Relaxed surfaces of BaSiAgNaO4 (I-4)

Miller indices refer to the conventional cell with roughly a = 5.8 Å, c = 6.9 Å. A slab's termination, or an adsorbate's site, needn't be the most stable one. Unless it was free, the lattice is the bulk crystal's, which may come from another functional.

A (100) slab (3 Ag, 3 Ba, 3 Na, 12 O and 3 Si atoms), relaxed in r2SCAN:
24
Lattice="5.7402 0 0 0 6.9743 0 0 0 23.517" pbc="T T F"
O 4.898 2.333 8.019
O 0.679 4.689 8.057
Ag 2.936 2.151 8.736
Na 2.756 4.952 8.779
Si 5.719 3.485 8.861
Ba 0.016 0.035 9.075
O 1.104 2.587 9.736
O 4.674 4.185 9.95
O 2.012 5.987 10.703
O 3.95 0.885 10.931
Na 0 2.027 11.758
Ba 2.87 3.435 11.758
Ag 0 5.218 11.758
Si 2.87 6.935 11.758
O 1.79 0.885 12.586
O 3.728 5.987 12.814
O 1.066 4.185 13.567
O 4.636 2.587 13.78
Ba 5.724 0.035 14.442
Si 0.021 3.485 14.656
Na 2.985 4.952 14.738
Ag 2.804 2.151 14.781
O 0.842 2.333 15.498
O 5.062 4.689 15.46

A (100) slab with CO added as an adsorbate (6 Ag, 6 Ba, 1 C, 6 Na, 25 O and 6 Si atoms), relaxed in r2SCAN with the first 28 atoms held:
50
Lattice="5.7402 6.9743 0 -5.7402 6.9743 0 0 0 23.517" pbc="T T F"
O -0.842 2.333 6.769
O 0.679 4.689 6.807
O -0.842 9.307 6.769
O 0.679 11.664 6.807
Na -2.985 4.952 7.529
Na 2.756 4.952 7.529
Ag -2.804 9.126 7.486
Ag 2.936 9.126 7.486
Si -0.021 3.485 7.611
Si -0.021 10.46 7.611
Ba 0.016 0.035 7.825
Ba 0.016 7.009 7.825
O 1.104 2.587 8.486
O 1.104 9.561 8.486
O -1.066 4.185 8.7
O -1.066 11.159 8.7
O -3.728 5.987 9.453
O 2.012 5.987 9.453
O -1.79 7.86 9.681
O 3.95 7.86 9.681
Na 0 2.027 10.508
Ag 0 5.218 10.508
Si -2.87 6.935 10.508
Si 2.87 6.935 10.508
Na 0 9.001 10.508
Ba -2.87 10.409 10.508
Ba 2.87 10.409 10.508
Ag 0 12.192 10.508
O -3.954 7.853 11.335
O 1.804 7.88 11.326
O -1.966 5.998 11.54
O 3.69 5.957 11.556
O -0.937 9.677 12.391
O 1.155 11.364 12.379
O -1.062 2.628 12.536
O 1.127 4.145 12.467
Ba 5.616 6.96 13.136
Ba 0.045 7.111 13.194
Si -0.079 3.616 13.426
Si 0.097 10.567 13.372
Na 2.946 4.985 13.54
Na -2.867 5.367 13.64
Ag 2.858 9.323 13.603
Ag -2.515 9.187 13.675
O -0.781 4.826 14.174
O 0.882 9.411 14.236
O -0.726 11.686 14.176
O 0.46 2.465 14.598
C -4.148 8.705 14.755
O -4.292 7.596 15.279

A (100) slab with CO added as an adsorbate (6 Ag, 6 Ba, 1 C, 6 Na, 25 O and 6 Si atoms), relaxed in r2SCAN with the first 28 atoms held:
50
Lattice="5.7402 6.9743 0 -5.7402 6.9743 0 0 0 23.517" pbc="T T F"
O -0.842 2.333 6.769
O 0.679 4.689 6.807
O -0.842 9.307 6.769
O 0.679 11.664 6.807
Na -2.985 4.952 7.529
Na 2.756 4.952 7.529
Ag -2.804 9.126 7.486
Ag 2.936 9.126 7.486
Si -0.021 3.485 7.611
Si -0.021 10.46 7.611
Ba 0.016 0.035 7.825
Ba 0.016 7.009 7.825
O 1.104 2.587 8.486
O 1.104 9.561 8.486
O -1.066 4.185 8.7
O -1.066 11.159 8.7
O -3.728 5.987 9.453
O 2.012 5.987 9.453
O -1.79 7.86 9.681
O 3.95 7.86 9.681
Na 0 2.027 10.508
Ag 0 5.218 10.508
Si -2.87 6.935 10.508
Si 2.87 6.935 10.508
Na 0 9.001 10.508
Ba -2.87 10.409 10.508
Ba 2.87 10.409 10.508
Ag 0 12.192 10.508
O 1.803 7.887 11.315
O -3.936 7.856 11.375
O 3.716 5.973 11.55
O -2.018 5.983 11.563
O 0.995 4.079 12.219
O 0.98 11.173 12.383
O -1.194 9.524 12.498
O -1.157 2.49 12.575
Ba 0.145 6.892 13.155
Ba 5.439 6.863 13.284
Si 0.004 3.407 13.369
Ag -2.966 8.284 13.371
Si -0.085 10.389 13.404
Na -2.761 5.001 13.509
Ag 2.733 9.166 13.56
Na 2.746 4.098 14.012
O 0.941 2.367 14.21
O -0.66 4.632 14.181
O 0.759 9.238 14.234
O -0.838 11.522 14.275
C -2.508 7.56 15.222
O -2.477 7.763 16.337

A (100) slab (6 Ag, 6 Ba, 6 Na, 24 O and 6 Si atoms), relaxed in r2SCAN with the first 28 atoms held:
48
Lattice="5.7402 6.9743 0 -5.7402 6.9743 0 0 0 23.517" pbc="T T F"
O -0.842 2.333 6.769
O 0.679 4.689 6.807
O -0.842 9.307 6.769
O 0.679 11.664 6.807
Na -2.985 4.952 7.529
Na 2.756 4.952 7.529
Ag -2.804 9.126 7.486
Ag 2.936 9.126 7.486
Si -0.021 3.485 7.611
Si -0.021 10.46 7.611
Ba 0.016 0.035 7.825
Ba 0.016 7.009 7.825
O 1.104 2.587 8.486
O 1.104 9.561 8.486
O -1.066 4.185 8.7
O -1.066 11.159 8.7
O -3.728 5.987 9.453
O 2.012 5.987 9.453
O -1.79 7.86 9.681
O 3.95 7.86 9.681
Na 0 2.027 10.508
Ag 0 5.218 10.508
Si -2.87 6.935 10.508
Si 2.87 6.935 10.508
Na 0 9.001 10.508
Ba -2.87 10.409 10.508
Ba 2.87 10.409 10.508
Ag 0 12.192 10.508
O -3.949 7.862 11.336
O 1.791 7.863 11.334
O -2.014 5.989 11.565
O 3.726 5.989 11.566
O 1.069 4.186 12.323
O 1.068 11.167 12.32
O -1.106 2.597 12.539
O -1.111 9.576 12.536
Ba -0.016 0.049 13.191
Ba -0.017 7.023 13.193
Si 0.019 3.498 13.413
Si 0.019 10.473 13.409
Na -2.759 4.97 13.498
Na 2.986 4.975 13.504
Ag -2.952 9.148 13.526
Ag 2.798 9.14 13.535
O -0.679 4.709 14.209
O -0.675 11.682 14.212
O 0.834 2.348 14.265
O 0.839 9.321 14.253
